Relaxed point defects in TeF4 (P212121)

Each is one defect in a periodic cell, named by the atoms that it adds and removes. Nearby atoms may have rearranged, and its site needn't be the most stable one. Unless it was free, the lattice is the bulk crystal's, which may come from another functional.

One F vacancy (F63Te16, charge +1), loosely relaxed in r2SCAN+rVV10:
79
Lattice="0 6.4432 -8.9734 0 6.4432 8.9734 9.789 6.4432 0" pbc="T T T"
Te 4.18 9.714 -7.841
F 1.788 6.67 -7.161
F 5.492 10.859 -6.725
F 9.278 14.023 -6.729
F 3.217 9.933 -6.26
F 8.177 9.916 -6.234
Te 0.763 6.401 -5.619
F 6.398 8.106 -5.166
F 1.487 8.064 -5.08
F 2.423 5.603 -4.987
F 7.293 12.129 -5.002
F 4.771 10.532 -3.962
F 0.015 3.892 -3.939
F 3.887 8.141 -3.844
F 8.849 14.553 -3.794
Te 8.11 9.656 -3.326
Te 3.134 9.777 -3.33
F 0.804 6.242 -2.798
F 5.68 6.321 -2.819
F 5.715 12.784 -2.817
F 3.022 5.119 -2.361
F 1.875 8.49 -2.254
F 7.898 11.659 -2.264
F 3.078 12.014 -2.272
F 6.754 8.534 -2.205
F 6.777 15 -2.228
F 9.044 9.453 -1.719
F 4.043 9.632 -1.713
F 8.99 16.007 -1.679
Te 1.737 6.473 -1.203
Te 6.578 6.5 -1.19
F 0.957 11.521 -1.169
Te 6.626 12.943 -1.198
Te 2.019 13.039 -0.901
F 5.872 4.79 -0.78
F 1.019 4.814 -0.666
F 5.859 11.306 -0.683
F 0.118 7.229 -0.574
F 4.896 7.205 -0.591
F 4.975 13.703 -0.575
F 0.318 0.88 -0.387
F 2.5 2.536 0.488
F 2.507 8.776 0.501
F 7.424 8.871 0.515
F 7.37 15.396 0.536
F 3.484 4.952 0.618
F 3.269 11.22 0.563
F 8.34 11.289 0.634
F 8.341 17.778 0.562
Te 4.125 9.597 1.116
Te 9.042 16.112 1.109
Te 9.06 9.627 1.154
F 1.637 6.603 1.714
F 6.595 6.642 1.737
F 6.553 13.083 1.68
F 9.162 14.09 2.125
F 4.371 7.704 2.171
F 5.341 10.923 2.217
F 0.586 10.962 2.152
F 4.359 14.18 2.191
F 0.542 4.42 2.282
F 3.165 9.822 2.711
F 8.12 9.806 2.754
Te 0.642 6.433 3.278
Te 5.666 6.439 3.338
Te 5.625 12.907 3.284
F 1.336 8.126 3.758
F 6.377 8.101 3.865
F 7.251 12.1 3.897
F 2.255 5.725 4.024
F 3.849 8.107 4.895
F 4.725 10.493 4.98
F 9.762 10.549 5.096
F 8.79 14.384 5.215
Te 3.096 9.744 5.459
Te 8.102 9.768 5.665
F 1.659 7.614 6.509
F 7.937 11.81 6.667
F 3.77 9.244 7.124

One F vacancy (F63Te16, charge -1), loosely relaxed in r2SCAN+rVV10:
79
Lattice="0 6.4432 -8.9734 0 6.4432 8.9734 9.789 6.4432 0" pbc="T T T"
Te 4.199 9.621 -7.855
F 1.662 6.565 -7.19
F 5.461 10.877 -6.749
F 9.248 14.073 -6.691
F 3.302 9.774 -6.227
Te 0.759 6.41 -5.552
F 6.267 8.05 -5.158
F 1.474 8.104 -5.149
F 7.318 12.122 -5.057
F 2.44 5.672 -4.998
F 4.969 10.377 -3.904
F 9.724 10.406 -3.942
F 3.822 8.019 -3.771
F 8.861 14.471 -3.747
Te 8.046 9.675 -3.383
Te 3.19 9.761 -3.376
F 5.602 6.243 -2.751
F 5.791 12.701 -2.773
F 3.103 4.956 -2.365
F 1.742 8.82 -2.377
F 6.694 8.455 -2.3
F 7.993 11.657 -2.291
F 3.025 11.79 -2.287
F 6.833 14.931 -2.201
F 8.938 9.347 -1.783
Te 1.407 6.408 -1.699
F 4.04 9.536 -1.718
F 9.001 16.058 -1.711
Te 6.58 6.502 -1.183
Te 6.71 12.889 -1.156
Te 1.735 12.956 -1.145
F 0.858 4.723 -0.92
F 9.565 13.604 -0.865
F 5.995 11.197 -0.696
F 5.894 4.823 -0.639
F 1.046 11.276 -0.614
F 0.075 0.783 -0.486
F 4.962 7.252 -0.519
F 5.038 13.58 -0.53
F 2.555 2.391 0.524
F 7.447 8.892 0.521
F 7.387 15.372 0.514
F 3.427 4.796 0.615
F 2.446 9.007 0.553
F 3.529 11.358 0.611
F 8.399 11.29 0.658
F 8.363 17.763 0.667
Te 4.145 9.639 1.093
Te 9.118 9.612 1.132
Te 9.073 16.073 1.128
F 1.695 6.625 1.668
F 6.567 6.641 1.718
F 6.596 13.051 1.717
F 9.234 14.039 2.129
F 0.664 4.358 2.211
F 4.356 7.657 2.239
F 5.531 10.823 2.191
F 4.33 13.96 2.176
F 0.551 10.771 2.297
F 3.283 9.901 2.728
F 8.199 9.851 2.74
F 8.122 16.232 2.735
Te 0.761 6.401 3.245
Te 5.648 6.432 3.33
Te 5.62 12.795 3.289
F 1.426 8.083 3.783
F 6.409 8.085 3.83
F 2.416 5.698 3.906
F 7.296 12.113 3.934
F 4.946 10.33 4.984
F 9.734 10.456 4.993
F 8.734 14.451 5.029
F 3.962 7.898 5.088
Te 3.26 9.628 5.592
Te 8.092 9.712 5.641
F 0.756 6.277 6.256
F 7.86 11.726 6.641
F 1.891 8.464 6.739
F 4.205 9.292 7.177

One F vacancy (F63Te16, charge -3), loosely relaxed in r2SCAN+rVV10:
79
Lattice="0 6.4432 -8.9734 0 6.4432 8.9734 9.789 6.4432 0" pbc="T T T"
Te 4.268 9.655 -7.862
F 8.291 11.278 -7.868
F 1.73 6.762 -7.242
F 5.479 10.803 -6.701
F 3.286 9.808 -6.285
Te 0.812 6.526 -5.615
F 8.033 9.869 -5.598
F 1.541 8.247 -5.214
F 2.507 5.822 -5.055
F 6.216 7.989 -5.099
F 7.163 12.281 -4.979
F 8.839 14.437 -4.161
F 4.923 10.313 -3.903
F 9.732 10.439 -3.796
F 3.782 7.958 -3.716
Te 3.144 9.706 -3.385
Te 8.031 9.742 -3.341
Te 8.466 16.112 -3.229
F 0.925 6.356 -2.964
F 5.741 6.097 -2.757
F 5.655 12.687 -2.731
F 3.104 4.815 -2.388
F 6.71 8.34 -2.258
F 1.686 8.854 -2.32
F 3.012 11.73 -2.32
F 7.989 11.903 -2.333
F 6.912 14.694 -2.09
F 3.995 9.496 -1.722
F 8.871 9.512 -1.659
Te 6.64 6.462 -1.15
Te 1.773 13.014 -1.213
Te 1.259 6.73 -1.092
Te 6.644 12.914 -1.145
F 5.943 11.138 -0.794
F 6.034 4.707 -0.651
F 0.97 4.85 -0.71
F 0.126 0.887 -0.581
F 4.91 7.12 -0.605
F 1.009 11.392 -0.633
F 4.938 13.578 -0.501
F 9.118 15.754 -0.357
F 2.607 2.5 0.432
F 7.397 8.875 0.492
F 2.336 9.031 0.493
F 8.366 11.286 0.541
F 3.579 4.872 0.615
F 3.493 11.368 0.554
Te 4.087 9.631 1.017
Te 9.081 9.6 1.027
F 7.198 15.401 1.192
Te 8.955 16.02 1.525
F 1.627 6.616 1.61
F 6.423 6.673 1.747
F 6.482 12.931 1.698
F 0.698 4.381 2.098
F 9.247 7.652 2.101
F 5.467 10.683 2.125
F 9.052 13.601 2.09
F 4.21 7.695 2.162
F 4.333 13.986 2.247
F 0.654 11.082 2.451
F 3.183 9.926 2.627
F 8.217 9.901 2.636
Te 0.708 6.263 3.22
Te 5.587 12.747 3.322
Te 5.504 6.544 3.372
F 1.231 8.057 3.629
F 2.478 5.725 3.777
F 6.222 8.209 3.775
F 7.292 12.149 3.9
F 0.185 4.073 4.751
F 4.862 10.375 4.823
F 3.849 7.86 4.916
F 8.743 14.51 5.17
Te 3.216 9.677 5.51
F 0.831 6.324 6.17
F 1.856 8.537 6.728
F 8.091 11.934 6.819
F 4.273 9.163 6.979

One F vacancy (F63Te16, charge -2, atomic moments summing to 0.7 μB), loosely relaxed in r2SCAN+rVV10:
79
Lattice="0 6.4432 -8.9734 0 6.4432 8.9734 9.789 6.4432 0" pbc="T T T"
Te 4.202 9.542 -7.842
F 1.586 6.6 -7.095
F 5.528 10.558 -6.747
F 9.155 14.089 -6.604
F 3.29 9.684 -6.211
Te 0.709 6.433 -5.439
F 7.452 12.085 -5.365
F 6.189 8.018 -5.077
F 1.376 8.155 -5.088
F 2.412 5.725 -4.945
F 0.003 3.85 -3.911
F 4.974 10.269 -3.893
F 3.709 7.984 -3.737
F 8.76 14.523 -3.675
F 5.869 12.771 -3.607
Te 3.174 9.769 -3.367
Te 8.082 9.618 -3.343
F 5.608 6.241 -2.684
F 3.13 5.098 -2.393
F 1.689 8.881 -2.362
F 8.105 11.519 -2.346
F 3.062 11.797 -2.257
F 6.687 8.475 -2.233
F 6.763 15.31 -2.184
Te 1.41 6.45 -1.825
F 8.973 9.224 -1.751
F 3.995 9.503 -1.707
F 9.045 16.129 -1.689
Te 6.827 12.916 -1.172
F 0.874 4.731 -1.142
Te 6.521 6.519 -1.074
Te 1.778 12.942 -1.082
F 5.968 11.237 -0.994
F 9.489 13.559 -1.047
F 5.878 4.812 -0.588
F 5.115 13.611 -0.626
F 4.853 7.238 -0.517
F 1.104 11.263 -0.529
F 0.12 0.751 -0.393
F 7.456 15.342 0.496
F 2.475 2.389 0.553
F 7.452 8.871 0.582
F 2.384 9.061 0.63
F 8.465 11.217 0.592
F 3.545 11.419 0.639
F 3.478 4.766 0.693
F 8.375 17.738 0.739
Te 4.115 9.643 1.155
Te 9.139 9.551 1.173
Te 9.12 16.058 1.151
F 6.429 6.599 1.564
F 1.786 6.589 1.677
F 6.626 13.055 1.81
F 9.299 13.922 2.044
F 0.72 4.35 2.185
F 4.237 7.91 2.248
F 5.581 10.811 2.233
F 4.315 13.872 2.174
F 0.525 10.759 2.362
F 8.24 9.934 2.761
F 3.245 10.092 2.756
F 8.17 16.073 2.763
Te 0.804 6.37 3.229
Te 5.601 12.752 3.334
Te 5.728 6.398 3.385
F 6.453 8.104 3.642
F 1.415 8.085 3.744
F 2.465 5.708 3.934
F 7.275 12.11 4.027
F 0.03 4.04 5.023
F 4.873 10.359 4.999
F 3.896 7.988 5.089
F 8.735 14.365 5.063
Te 3.189 9.677 5.621
Te 8.097 9.835 5.679
F 0.766 6.235 6.348
F 1.871 8.431 6.74
F 7.88 11.792 6.747
F 4.108 9.374 7.222

One F vacancy (F63Te16, atomic moments summing to 0.7 μB), loosely relaxed in r2SCAN+rVV10:
79
Lattice="0 6.4432 -8.9734 0 6.4432 8.9734 9.789 6.4432 0" pbc="T T T"
Te 4.182 9.607 -7.849
F 1.665 6.576 -7.289
F 5.476 10.832 -6.746
F 3.253 9.813 -6.244
Te 0.678 6.395 -5.722
F 1.361 8.092 -5.238
F 6.32 8.067 -5.167
F 7.297 12.091 -5.07
F 2.296 5.714 -4.958
F 4.871 10.399 -3.961
F 3.836 8.011 -3.87
F 9.754 10.537 -3.89
F 8.854 14.391 -3.732
Te 3.165 9.712 -3.393
Te 8.084 9.749 -3.337
F 5.66 6.26 -2.795
F 5.765 12.692 -2.786
F 3 5.095 -2.323
F 6.789 8.471 -2.293
F 1.799 8.556 -2.328
F 3.03 11.718 -2.314
F 8.023 11.767 -2.268
F 6.785 14.927 -2.209
F 4.056 9.469 -1.767
F 8.985 9.49 -1.722
F 9.001 15.953 -1.705
Te 1.632 6.448 -1.281
Te 6.617 6.467 -1.208
Te 1.732 12.924 -1.201
Te 6.644 12.914 -1.155
F 0.973 4.786 -0.663
F 5.909 4.8 -0.684
F 5.978 11.197 -0.729
F 1.026 11.253 -0.679
F 0.068 0.764 -0.581
F 0.02 7.202 -0.565
F 4.976 7.208 -0.569
F 4.948 13.581 -0.57
F 2.523 2.43 0.505
F 2.498 8.927 0.523
F 7.406 8.906 0.508
F 7.396 15.351 0.537
F 3.463 4.829 0.617
F 3.505 11.325 0.586
F 8.354 11.306 0.66
F 8.374 17.738 0.66
Te 4.178 9.639 1.102
Te 9.07 9.625 1.122
Te 9.073 16.045 1.137
F 1.671 6.613 1.684
F 6.549 6.609 1.691
F 6.562 13.068 1.691
F 9.184 7.57 2.114
F 0.596 4.392 2.237
F 4.347 7.657 2.229
F 5.517 10.835 2.193
F 4.317 14.019 2.194
F 9.214 14.042 2.19
F 0.601 10.819 2.261
F 8.172 9.801 2.747
F 3.271 9.904 2.714
F 8.167 16.266 2.759
Te 0.756 6.4 3.288
Te 5.634 6.401 3.304
Te 5.636 12.827 3.296
F 6.39 8.05 3.826
F 1.462 8.084 3.776
F 2.422 5.683 3.903
F 7.311 12.122 3.903
F 4.908 10.361 4.997
F 9.778 10.371 5.027
F 3.938 7.933 5.115
F 8.835 14.558 5.081
Te 3.231 9.64 5.582
Te 8.108 9.655 5.639
F 0.787 6.259 6.175
F 7.897 11.67 6.637
F 1.872 8.476 6.701
F 4.138 9.387 7.196

One interstitial Te atom (F64Te17, charge +4), loosely relaxed in r2SCAN+rVV10:
81
Lattice="0 6.4432 -8.9734 0 6.4432 8.9734 9.789 6.4432 0" pbc="T T T"
F 1.466 6.905 -7.175
F 5.909 10.455 -7.007
F 3.569 9.876 -5.89
Te 0.616 6.762 -5.516
F 1.335 8.454 -5.159
F 7.303 12.168 -5.131
F 2.279 6.069 -4.898
F 9.748 10.427 -4.151
F 4.084 8.134 -3.805
F 4.947 10.521 -3.673
F 8.804 14.382 -3.696
Te 8.142 9.645 -3.554
Te 3.291 9.762 -3.271
F 5.628 12.906 -2.903
F 5.667 6.04 -2.782
F 7.733 11.558 -2.593
F 1.732 7.925 -2.448
F 6.73 8.247 -2.436
F 3.004 5.332 -2.283
F 0.561 5.674 -2.264
F 3.064 11.684 -2.253
F 6.726 15.035 -2.091
F 8.956 9.484 -1.891
F 9.019 15.891 -1.66
F 3.864 9.341 -1.544
Te 6.68 12.822 -1.376
Te 6.636 6.567 -1.287
Te 1.678 12.945 -1.162
Te 1.749 6.514 -1.121
F 5.691 11.311 -0.898
F 0.014 0.775 -0.578
F 6.068 4.702 -0.588
F 4.956 7.119 -0.626
F 0.937 11.186 -0.614
F 5.134 13.749 -0.495
F 0.128 7.23 -0.393
F 1.364 4.568 -0.032
F 7.075 8.816 0.096
F 8.066 11.259 0.164
F 7.199 15.233 0.489
Te 5.399 15.822 0.514
F 8.484 17.922 0.602
F 2.834 2.604 0.726
F 2.294 8.897 0.691
F 3.226 11.33 0.669
Te 8.571 9.633 0.979
Te 9.439 16.387 1.023
F 3.598 5.057 1.164
Te 3.972 9.703 1.234
F 6.474 6.646 1.654
F 6.811 12.888 1.787
Te 2.196 4.013 1.85
F 1.466 6.332 1.883
F 4.954 14.532 1.902
F 0.836 10.907 2.098
F 4.289 7.698 2.328
F 7.315 9.812 2.314
F 9.446 10.975 2.308
F 5.182 11.072 2.26
F 9.334 14.17 2.321
F 9.02 7.899 2.426
F 8.374 16.406 2.561
F 3.079 9.896 2.86
Te 5.628 6.478 3.3
Te 5.774 12.857 3.329
Te 0.452 6.518 3.526
F 6.711 14.429 3.822
F 2.089 5.322 3.908
F 1.569 7.949 3.908
F 6.298 8.085 3.915
F 7.21 11.898 4.053
F 4.698 10.531 4.903
F 9.755 10.368 5.043
F 3.866 8.116 5.09
F 8.988 14.398 5.093
Te 3.125 9.763 5.596
Te 8.099 9.698 5.701
F 0.79 6.155 6.216
F 7.992 11.632 6.647
F 1.873 8.345 6.825
F 4.071 9.554 7.187

One interstitial Te atom (F64Te17, charge +2), loosely relaxed in r2SCAN+rVV10:
81
Lattice="0 6.4432 -8.9734 0 6.4432 8.9734 9.789 6.4432 0" pbc="T T T"
Te 4.173 9.138 -7.889
F 1.596 6.519 -7.254
F 5.554 10.799 -6.885
F 9.165 14.029 -6.765
F 3.325 9.67 -6.299
Te 0.71 6.417 -5.627
F 1.412 8.123 -5.225
F 6.319 8.066 -5.072
F 2.377 5.742 -4.973
F 7.256 12.116 -4.929
Te 5.647 12.995 -4.428
F 4.819 10.627 -4.151
F 0.02 4.008 -3.965
F 3.933 8.074 -3.881
F 8.83 14.483 -3.883
Te 3.143 9.735 -3.485
Te 8.144 9.713 -3.362
F 0.827 6.317 -2.844
F 5.691 6.331 -2.79
F 2.838 11.736 -2.525
F 1.87 8.624 -2.354
F 6.727 14.375 -2.361
F 3.076 5.202 -2.299
F 6.806 8.541 -2.274
F 7.889 11.799 -2.168
F 5.47 12.173 -2.05
F 4.128 9.656 -1.903
F 9.055 9.517 -1.751
F 8.823 15.786 -1.649
Te 1.582 12.896 -1.283
Te 1.721 6.53 -1.232
Te 6.665 6.563 -1.212
F 0.884 11.211 -0.819
Te 6.752 12.809 -0.814
F 1.058 4.859 -0.726
F 5.812 4.986 -0.612
F 0.09 7.239 -0.605
F 9.741 7.176 -0.589
F 5.001 7.381 -0.593
F 5.08 13.672 -0.252
F 6.193 11.152 -0.061
F 2.501 9.051 0.304
F 3.416 11.589 0.33
F 2.533 2.017 0.475
F 3.388 4.35 0.456
F 7.547 8.936 0.54
F 7.302 15.358 0.558
F 8.602 11.325 0.73
F 8.26 17.746 0.665
Te 4.073 9.938 0.967
Te 9.186 9.593 1.219
Te 8.98 16.095 1.158
F 1.709 6.634 1.517
F 6.423 6.691 1.458
Te 4.668 6.146 1.928
F 6.592 13.062 1.903
F 0.432 10.837 2.245
F 9.225 13.828 2.173
F 0.769 4.415 2.327
F 4.312 8.126 2.261
F 4.191 13.844 2.251
F 5.344 10.943 2.356
F 3.003 10.216 2.456
F 8.257 9.868 2.812
F 8.096 16.166 2.797
Te 0.841 6.435 3.192
Te 5.666 12.776 3.501
F 2.737 5.86 3.608
F 1.493 8.175 3.554
F 6.404 8.148 3.864
F 7.318 12.026 4.08
F 3.846 8.028 5.041
F 4.876 10.405 5.041
F 9.651 10.444 5.135
F 8.812 14.497 5.067
Te 3.153 9.781 5.636
Te 8.042 9.65 5.667
F 0.637 6.355 6.09
F 1.837 8.568 6.665
F 7.859 11.619 6.747
F 4.121 9.38 7.185

One interstitial Te atom (F64Te17), loosely relaxed in r2SCAN+rVV10:
81
Lattice="0 6.4432 -8.9734 0 6.4432 8.9734 9.789 6.4432 0" pbc="T T T"
Te 4.213 9.609 -7.692
F 1.758 6.533 -7.069
F 4.213 7.704 -6.595
F 9.209 13.735 -6.532
F 8.07 9.939 -6.406
F 5.398 10.74 -6.43
F 3.115 9.857 -6.18
Te 0.852 6.098 -5.496
F 6.371 8.193 -5.087
F 2.563 5.439 -4.928
F 1.532 7.775 -4.878
F 7.272 12.082 -4.943
F 9.714 10.367 -4.247
F 4.85 10.424 -3.84
F 3.985 8.017 -3.738
F 8.915 14.291 -3.693
Te 8.073 9.649 -3.507
Te 3.207 9.669 -3.242
F 5.765 6.308 -2.805
F 5.722 12.741 -2.791
F 0.878 6.082 -2.674
F 7.914 11.539 -2.254
F 3.04 11.661 -2.278
F 6.775 15.004 -2.35
F 1.945 8.339 -2.166
F 6.899 8.615 -2.169
F 3.155 5.236 -2.145
F 9.273 9.381 -2.089
F 9.029 15.813 -1.71
F 4.131 9.473 -1.628
Te 6.711 6.39 -1.188
Te 6.691 13.02 -1.22
Te 1.779 6.397 -1.062
Te 1.778 12.927 -1.111
F 5.909 4.779 -0.665
F 0.937 11.274 -0.733
F 1.035 4.728 -0.556
F 5.909 11.381 -0.628
F 0.198 0.851 -0.451
F 0.12 7.169 -0.509
F 5.134 7.217 -0.533
F 5.074 13.744 -0.541
Te 8.143 9.932 0.327
F 7.657 8 0.424
F 2.499 8.853 0.426
F 7.405 15.263 0.426
F 2.656 2.397 0.49
F 3.228 11.274 0.495
F 8.349 17.726 0.466
F 8.263 11.866 0.707
F 3.513 4.86 0.764
Te 9.05 16.049 1.017
Te 4.036 9.702 1.161
F 6.718 9.98 1.576
F 6.498 6.349 1.735
F 6.411 13.211 1.806
F 1.84 6.972 1.955
F 0.607 4.926 2.172
F 4.46 7.717 2.222
F 0.608 10.799 2.151
Te 0.08 2.921 2.35
F 4.865 11.261 2.347
F 9.316 14.252 2.279
F 3.012 9.737 2.705
Te 5.649 6.424 3.378
Te 0.823 6.63 3.479
Te 5.592 12.941 3.454
F 6.531 8.056 3.734
F 7.25 12.05 3.844
F 2.449 5.799 4.068
F 1.505 8.278 4.108
F 4.949 10.441 5.017
F 8.691 14.361 4.979
F 4.036 8.049 5.121
F 0.232 3.899 5.214
Te 8.251 9.612 5.571
Te 3.32 9.701 5.705
F 0.822 6.375 6.253
F 7.925 11.482 6.563
F 2.08 8.437 6.834
F 4.295 9.478 7.268

One interstitial Te atom (F64Te17, charge -2), loosely relaxed in r2SCAN+rVV10:
81
Lattice="0 6.4432 -8.9734 0 6.4432 8.9734 9.789 6.4432 0" pbc="T T T"
F 1.302 6.634 -7.358
F 5.014 11.129 -6.717
Te 0.619 6.349 -5.594
F 2.289 5.541 -5.303
F 1.44 7.989 -5.288
F 7.408 11.938 -5.226
F 6.096 8.082 -4.949
F 3.291 9.57 -4.903
F 9.764 10.31 -4.173
F 8.81 14.546 -3.908
F 5.493 10.325 -3.756
F 0.808 6.318 -3.457
Te 8.104 9.636 -3.445
Te 3.61 10.099 -3.124
F 4.174 8.322 -2.927
F 8.29 12.019 -2.665
F 3.222 5.301 -2.637
F 5.681 6.207 -2.617
F 1.9 9.286 -2.636
F 5.774 12.693 -2.596
F 7.03 8.289 -2.297
F 6.866 14.943 -2.193
F 9.153 9.5 -1.903
F 2.902 12.476 -1.867
F 9.1 15.914 -1.785
Te 1.926 6.64 -1.68
F 1.13 4.974 -1.356
F 6.797 10.668 -1.391
Te 7.034 12.54 -1.205
Te 6.603 6.465 -1.003
F 4.116 9.951 -0.972
F 0.344 7.225 -0.727
F 0.912 11.439 -0.587
F 5.678 4.923 -0.464
F 5.057 7.475 -0.52
F 9.253 7.238 -0.423
F 2.847 6.245 -0.07
F 5.465 12.227 -0.113
Te 4.485 14.751 0.427
F 7.649 14.984 0.376
F 1.386 2.818 0.521
F 8.187 11.523 0.521
F 2.409 8.848 0.62
F 8.246 17.498 0.61
F 7.004 9.011 0.68
F 3.168 11.29 0.988
Te 4.052 9.658 1.126
Te 9.159 15.915 1.074
Te 8.745 9.658 1.192
Te 3.036 3.738 1.291
F 6.627 6.514 1.684
F 6.707 13.138 2.083
F 9.458 13.914 2.114
F 1.892 6.421 2.159
F 4.378 7.357 2.217
F 0.341 4.448 2.28
F 8.976 8.025 2.306
F 0.489 10.729 2.253
F 5.398 11.028 2.314
F 4.233 13.541 2.286
F 8.113 15.971 2.629
F 7.833 10.187 2.728
F 3.238 9.613 2.874
Te 5.674 6.325 3.31
Te 0.665 6.336 3.543
Te 5.652 12.729 3.559
F 6.456 8.046 3.684
F 1.411 8.009 4.041
F 7.364 12.172 4.255
F 2.188 5.52 4.41
F 5.003 10.266 4.834
F 8.743 14.431 4.89
F 9.62 10.572 4.995
F 3.935 7.904 5.063
Te 3.277 9.626 5.445
Te 8.02 9.714 5.673
F 0.515 6.527 6.359
F 1.98 8.657 6.708
F 7.834 11.567 6.907
F 4.285 9.511 7.026
Te 1.357 6.791 8.015

One interstitial Te atom (F64Te17, charge -1, atomic moments summing to 0.6 μB), loosely relaxed in r2SCAN+rVV10:
81
Lattice="0 6.4432 -8.9734 0 6.4432 8.9734 9.789 6.4432 0" pbc="T T T"
F 3.103 8.59 -8.692
Te 4.506 9.585 -7.832
F 1.579 6.526 -7.191
F 5.487 11 -6.672
F 9.064 13.629 -6.501
F 3.365 9.721 -6.355
Te 0.777 6.294 -5.485
F 1.403 8.057 -5.188
F 6.249 8.127 -5.215
F 2.58 5.725 -5.048
F 7.252 12.091 -5.009
F 4.877 10.508 -3.975
F 3.94 8.052 -3.87
F 9.679 10.433 -3.934
F 8.975 14.513 -3.643
Te 8.018 9.644 -3.427
Te 3.201 9.788 -3.369
F 5.494 6.039 -2.774
F 0.826 6.33 -2.804
F 5.751 12.728 -2.79
F 6.706 8.194 -2.546
F 2.987 5.322 -2.274
F 2.937 11.466 -2.305
F 7.947 11.604 -2.293
F 1.862 8.515 -2.241
F 6.844 14.864 -2.223
F 8.9 9.284 -1.828
F 4.171 9.417 -1.794
F 8.929 16.041 -1.537
Te 6.465 6.448 -1.232
Te 1.765 6.591 -1.203
Te 6.727 12.964 -1.21
F 0.952 4.94 -0.725
F 9.191 6.773 -0.672
F 5.876 11.345 -0.695
F 5.945 4.706 -0.617
F 4.733 7.059 -0.6
F 0.088 7.312 -0.591
F 0.904 11.302 -0.478
F 5.146 13.783 -0.549
F 6.874 8.936 -0.09
F 2.354 9.147 0.359
F 3.545 4.639 0.529
F 3.499 11.509 0.561
F 7.442 15.236 0.584
Te 0.671 2.686 0.745
F 8.235 17.678 0.8
Te 4.056 9.769 0.978
F 7.997 11.07 1.019
Te 9.081 16.04 1.183
Te 7.867 9.271 1.602
F 6.561 6.71 1.771
F 1.977 7.053 1.846
F 6.575 13.038 1.766
F 5.49 10.771 2.144
F 0.739 5.02 2.231
F 4.354 13.964 2.161
F 9.349 14.072 2.166
F 4.509 7.884 2.32
F 0.54 10.81 2.378
F 3.148 9.997 2.578
F 8.129 16.175 2.803
Te 5.6 12.851 3.343
Te 5.628 6.501 3.401
Te 0.969 6.57 3.363
F 8.673 9.93 3.386
F 2.661 5.796 3.925
F 1.63 8.356 3.93
F 6.505 8.081 3.98
F 7.262 12.168 4
F 4.891 10.329 4.794
F 8.781 14.497 4.906
F 3.914 7.976 5.183
F 0.178 4.064 5.405
Te 3.225 9.691 5.557
Te 8.243 9.767 5.688
F 0.706 6.493 6.237
F 7.835 11.811 6.645
F 1.934 8.697 6.791
F 4.258 9.599 7.103
Te 1.29 6.66 8.008

One interstitial Te atom (F64Te17, charge +1, atomic moments summing to 0.7 μB), loosely relaxed in r2SCAN+rVV10:
81
Lattice="0 6.4432 -8.9734 0 6.4432 8.9734 9.789 6.4432 0" pbc="T T T"
Te 4.257 9.626 -7.737
F 1.731 6.573 -7.032
F 4.255 7.752 -6.619
F 9.208 13.856 -6.611
F 5.423 10.682 -6.472
F 8.103 9.963 -6.392
F 3.118 9.872 -6.236
Te 0.807 6.092 -5.467
F 6.389 8.204 -5.058
F 2.489 5.427 -4.906
F 1.489 7.788 -4.866
F 7.251 12.1 -4.908
F 9.751 10.383 -4.187
F 4.829 10.414 -3.883
F 3.961 8.004 -3.758
F 8.795 14.335 -3.816
Te 8.082 9.651 -3.497
Te 3.204 9.657 -3.25
F 5.721 6.303 -2.798
F 0.835 6.122 -2.695
F 5.684 12.691 -2.715
F 3.03 11.654 -2.282
F 6.751 14.966 -2.252
F 3.107 5.219 -2.168
F 1.945 8.344 -2.152
F 6.881 8.626 -2.194
F 7.88 11.528 -2.186
F 9.242 9.374 -2.038
F 9.08 15.853 -1.848
F 4.145 9.477 -1.649
Te 6.675 6.393 -1.189
Te 6.654 13.005 -1.158
Te 1.749 6.406 -1.084
Te 1.793 12.914 -1.12
F 5.899 4.772 -0.653
F 0.956 11.272 -0.687
F 0.99 4.729 -0.593
F 0.101 7.199 -0.523
F 5.103 7.213 -0.523
F 5.912 11.355 -0.494
F 5.023 13.713 -0.494
F 0.238 0.877 -0.396
Te 8.104 9.962 0.297
F 7.584 8.047 0.408
F 7.445 15.293 0.414
F 2.627 2.42 0.484
F 2.562 8.847 0.455
F 3.276 11.264 0.549
F 8.364 17.756 0.482
F 3.53 4.872 0.738
F 8.355 11.853 0.752
Te 9.073 16.081 1.024
Te 4.093 9.691 1.188
F 6.5 6.355 1.767
F 6.468 13.239 1.816
F 1.824 6.94 1.916
F 7.044 9.975 1.861
Te 0.391 2.811 2.052
F 0.732 4.797 2.094
F 4.433 7.681 2.236
F 0.645 10.824 2.201
F 5.003 11.22 2.343
F 9.325 14.276 2.268
F 3.082 9.75 2.739
Te 5.622 6.415 3.394
Te 0.814 6.622 3.443
Te 5.62 12.961 3.45
F 6.447 8.062 3.779
F 7.268 12.09 3.888
F 2.426 5.804 4.068
F 1.482 8.25 4.087
F 9.76 10.338 4.838
F 4.95 10.422 5.044
F 8.722 14.376 4.985
F 4.027 8.021 5.147
Te 8.092 9.618 5.554
Te 3.31 9.683 5.707
F 0.785 6.332 6.279
F 7.884 11.477 6.572
F 2.047 8.419 6.818
F 4.262 9.465 7.287
